Relaxed point defects in MgCd3Te4 (I-42m)

Each is one defect in a periodic cell, named by the atoms that it adds and removes. Nearby atoms may have rearranged, and its site needn't be the most stable one. Unless it was free, the lattice is the bulk crystal's, which may come from another functional.

One interstitial H atom (Cd18HMg6Te24, charge +1), loosely relaxed in r2SCAN+rVV10:
49
Lattice="3.2483 -9.745 -6.4973 3.2483 9.745 -6.4973 9.745 -3.2483 6.4973" pbc="T T T"
Cd 6.535 -3.286 -9.792
Te 8.347 1.874 -8.42
Te 4.838 -1.645 -8.206
Te 8.147 -4.862 -8.129
Te 11.329 -1.644 -8.128
Te 4.852 4.828 -8.118
H 7.224 0.834 -7.689
Cd 6.479 -6.51 -6.564
Mg 9.748 -3.273 -6.538
Mg 9.79 3.289 -6.381
Cd 6.122 -0.407 -6.094
Te 8.175 -8.112 -4.979
Te 4.887 -4.77 -5.006
Te 4.834 8.128 -4.954
Te 11.364 -4.826 -4.909
Te 14.627 -1.628 -4.949
Te 11.377 1.617 -4.888
Te 4.824 1.682 -4.86
Te 8.114 4.87 -4.891
Te 8.212 -1.678 -4.845
Cd 3.167 -6.332 -3.457
Cd 6.607 -9.837 -3.433
Cd 9.758 -6.489 -3.301
Cd 12.966 -3.17 -3.285
Cd 6.499 -3.275 -3.231
Cd 3.2 -0.01 -3.25
Cd 9.773 0.038 -3.205
Cd 6.537 3.242 -3.225
Te 11.38 -8.11 -1.672
Te 8.082 -4.949 -1.624
Te 4.886 -1.608 -1.643
Te 11.355 -1.634 -1.59
Te 1.571 1.603 -1.635
Te 8.115 1.608 -1.59
Te 11.383 4.886 -1.632
Cd 9.737 -9.731 -0.068
Mg 12.949 -6.479 -0.095
Cd 3.251 -3.256 -0.049
Cd 9.706 -3.293 0.004
Mg 6.508 -0.027 -0.039
Mg 12.967 -0.016 -0.039
Cd 9.758 3.265 0.001
Te 11.388 -4.914 1.579
Te 8.085 -1.621 1.584
Te 11.397 1.599 1.578
Cd 6.494 -3.245 3.246
Cd 9.742 -0.01 3.193
Cd 9.754 -6.499 3.252
Mg 9.726 -3.249 6.456

One interstitial H atom (Cd48HMg16Te64, charge -1), loosely relaxed in r2SCAN+rVV10:
129
Lattice="12.9933 12.9933 0 -12.9933 12.9933 0 0 12.9933 12.9946" pbc="T T T"
Mg -0.019 6.499 0.003
Cd -3.229 9.779 0.018
Cd 3.237 9.751 0.002
Mg -6.491 13.007 0.035
Mg -0.013 12.996 0.006
Cd -9.747 16.226 0.013
Cd -3.259 16.245 0.006
Cd 3.216 16.214 0.005
Mg -6.502 19.484 0.007
Mg -0.033 19.472 0.022
Cd -3.243 22.739 0.005
Cd 9.656 16.32 0.054
Mg 0.064 25.91 0.082
Te 7.92 18.06 1.407
Te 1.783 24.185 1.385
Te 1.596 4.893 1.604
Te -1.607 8.107 1.619
Te 4.887 8.103 1.606
Te -4.898 11.385 1.641
Te 1.599 11.397 1.613
Te 8.094 11.396 1.601
Te -8.115 14.589 1.634
Te -1.606 14.603 1.617
Te 4.89 14.603 1.614
Te 11.373 14.608 1.551
Te -4.9 17.884 1.622
Te 1.612 17.894 1.62
Te -1.609 21.101 1.625
Te 4.911 21.073 1.928
Cd 6.532 16.354 3.145
Cd 9.633 19.459 3.135
Cd 0.094 22.825 3.14
Cd 3.161 25.863 3.133
Cd 9.756 13.023 3.23
Cd 12.964 16.227 3.229
Cd 3.235 6.5 3.251
Cd -0.007 9.751 3.258
Cd 6.492 9.76 3.25
Cd -3.253 13.006 3.262
Cd 3.253 13.007 3.255
Cd -6.521 16.245 3.261
Cd -0.002 16.262 3.25
Cd -3.256 19.509 3.259
Cd 3.189 19.448 3.387
Cd 6.539 22.789 3.39
Te 8.118 14.686 4.821
Te 11.287 17.855 4.815
Te -1.627 24.333 4.829
Te 1.639 27.584 4.814
Te 1.634 8.144 4.897
Te 4.839 11.35 4.901
Te -1.651 11.356 4.907
Te -4.861 14.645 4.903
Te 1.635 14.645 4.894
Te -1.658 17.846 4.902
Te 4.86 17.792 4.939
Te -8.158 17.852 4.905
Te -4.873 21.136 4.9
Te 8.184 21.108 4.936
Te 1.578 21.16 4.925
Te 4.809 24.382 4.93
Cd 12.943 19.47 6.446
Mg 3.213 29.192 6.444
Cd -0.006 13.009 6.507
Cd 6.509 13.033 6.457
Mg 3.24 16.222 6.528
Mg 9.733 16.245 6.456
Mg -3.262 16.251 6.509
Cd -6.537 19.522 6.526
Cd -0.025 19.496 6.521
Cd 6.489 19.484 6.506
Mg -9.745 22.727 6.515
Mg 3.234 22.728 6.507
Mg 9.752 22.738 6.52
Mg -3.235 22.758 6.46
Cd -0.011 25.988 6.454
Cd 6.487 25.992 6.507
Te -4.845 24.365 8.044
Te 1.607 30.809 8.022
Te 1.64 11.357 8.104
Te -1.652 14.649 8.113
Te 4.86 14.63 8.113
Te 1.63 17.84 8.116
Te 8.148 17.833 8.105
Te -4.865 17.859 8.103
Te -8.163 21.144 8.144
Te 4.85 21.13 8.115
Te 11.348 21.123 8.101
Te -1.661 21.154 8.104
Te 1.626 24.35 8.096
Te 8.145 24.352 8.113
Te -1.656 27.633 8.065
Te 4.829 27.63 8.088
Cd -0.033 9.774 9.738
Cd -6.493 16.215 9.724
Cd -3.244 19.496 9.75
Cd 9.741 19.492 9.75
Cd -0.015 22.754 9.748
Cd -3.264 26 9.714
Cd 3.23 25.997 9.741
Cd -0.015 29.242 9.711
Cd 3.199 32.443 9.743
Cd 3.227 13.017 9.758
Cd -0.011 16.244 9.782
Cd 3.239 19.49 9.754
Cd 6.496 22.746 9.75
Cd -6.477 22.774 9.761
Cd 9.747 26.002 9.773
Cd -6.494 29.235 9.756
Te 4.824 30.775 11.333
Te 1.491 34.025 11.34
Te 1.577 14.59 11.418
Te -1.623 17.884 11.402
Te 4.884 17.88 11.396
Te 1.588 21.098 11.392
Te 8.092 21.092 11.397
Te -4.819 21.152 11.367
Te -1.614 24.415 11.379
Te 4.875 24.386 11.383
Te 11.386 24.399 11.408
Te -8.067 24.465 11.368
Te -4.892 27.584 11.399
Te 1.562 27.584 11.377
Te 8.093 27.595 11.401
Te -1.618 30.861 11.385
H -8.048 20.982 11.603
Cd -9.223 22.177 12.562
Mg -6.915 19.87 12.698
Mg 6.48 25.993 12.992

One interstitial H atom (Cd48HMg16Te64, atomic moments summing to 0.5 μB), loosely relaxed in r2SCAN+rVV10:
129
Lattice="12.9933 12.9933 0 -12.9933 12.9933 0 0 12.9933 12.9946" pbc="T T T"
Mg 0 0.007 0.002
Cd -3.264 9.73 0.02
Cd 3.251 9.752 0
Mg -0.007 12.977 0.006
Mg 6.491 12.991 0.001
Cd 3.246 16.24 0.011
Cd 9.736 16.239 0.003
Mg 0.001 19.48 0
Mg 6.487 19.478 0.007
Cd 3.233 22.738 0.007
Te 1.631 4.978 1.519
Te -8.016 14.616 1.515
Te -1.606 8.093 1.617
Te 4.911 8.112 1.592
Te -4.897 11.38 1.621
Te 1.609 11.387 1.613
Te 8.103 11.399 1.598
Te -1.601 14.593 1.604
Te 4.898 14.597 1.611
Te 11.389 14.596 1.614
Te -4.877 17.897 1.597
Te 1.604 17.883 1.614
Te 8.102 17.884 1.615
Te -1.596 21.093 1.589
Te 4.886 21.091 1.605
Te 1.592 24.384 1.618
Cd -0.035 3.38 3.129
Cd -9.636 12.972 3.132
Cd 3.266 6.514 3.241
Cd 6.499 9.764 3.243
Cd -3.248 12.998 3.25
Cd -6.489 16.26 3.237
Cd -3.238 19.501 3.244
Cd 0 9.75 3.251
Cd 3.25 12.999 3.254
Cd 9.728 13.004 3.259
Cd -0.005 16.246 3.252
Cd 6.492 16.25 3.258
Cd 3.244 19.494 3.256
Cd 9.74 19.49 3.264
Cd -0.013 22.735 3.257
Cd 6.483 22.736 3.258
Te 2.055 28.059 4.486
Te 1.648 8.138 4.886
Te -1.649 11.347 4.895
Te 4.849 11.348 4.898
Te -4.866 14.636 4.881
Te 1.64 14.638 4.892
Te 8.13 14.64 4.898
Te -1.658 17.841 4.895
Te 4.843 17.846 4.901
Te 11.346 17.838 4.905
Te -8.08 17.909 4.884
Te -4.861 21.132 4.87
Te 1.627 21.126 4.891
Te 8.135 21.137 4.894
Te -1.745 24.254 4.876
Te 4.831 24.341 4.898
H 0.865 26.838 5.546
Cd -6.502 12.991 6.486
Cd -0.002 12.995 6.497
Mg -3.259 16.231 6.495
Mg 3.246 16.235 6.503
Mg -9.637 16.341 6.545
Cd -12.983 19.494 6.494
Cd -6.467 19.521 6.512
Cd -0.014 19.487 6.502
Cd 6.496 19.491 6.499
Mg -9.743 22.731 6.499
Mg -3.296 22.688 6.518
Mg 3.222 22.729 6.501
Mg 9.748 22.731 6.501
Cd -6.498 25.985 6.504
Mg -3.244 29.212 6.509
Cd -0.199 25.792 6.651
Te 1.65 11.35 8.098
Te -1.644 14.639 8.103
Te 4.856 14.638 8.109
Te -4.855 17.834 8.106
Te 1.645 17.846 8.099
Te 8.154 17.851 8.09
Te -8.149 21.126 8.114
Te -1.656 21.12 8.118
Te 4.857 21.142 8.092
Te 11.362 21.134 8.104
Te -4.866 24.328 8.114
Te 8.143 24.343 8.092
Te 4.847 27.61 8.117
Te 1.634 30.828 8.114
Te 1.645 24.285 8.159
Te -1.697 27.63 8.172
Cd 0.002 9.758 9.749
Cd -3.252 12.999 9.741
Cd 3.244 13.003 9.747
Cd -0.001 16.249 9.746
Cd 6.508 16.254 9.733
Cd 3.249 19.505 9.73
Cd 9.748 19.497 9.743
Cd 6.495 22.747 9.74
Cd -3.265 19.483 9.754
Cd -6.514 22.733 9.757
Cd -0.02 22.712 9.78
Cd -3.285 25.966 9.784
Cd 3.226 25.98 9.761
Cd -0.004 29.219 9.765
Cd 6.494 29.229 9.752
Cd 3.236 32.483 9.755
Te 1.601 14.604 11.395
Te -1.617 17.878 11.389
Te 4.905 17.904 11.363
Te -4.908 21.086 11.399
Te 1.615 21.095 11.39
Te 8.103 21.104 11.381
Te -8.119 24.376 11.391
Te -1.624 24.365 11.408
Te 4.893 24.385 11.387
Te 11.388 24.393 11.388
Te -4.898 27.606 11.391
Te 1.598 27.583 11.41
Te 8.096 27.585 11.393
Te -1.604 30.883 11.386
Te 4.884 30.87 11.389
Te 1.593 34.087 11.394
Cd 3.264 16.26 12.97
Mg -0.022 19.524 12.955
Mg 6.507 19.494 12.985
Cd 9.745 22.746 12.993
Mg -6.461 25.958 12.957
Cd -3.241 29.238 12.993
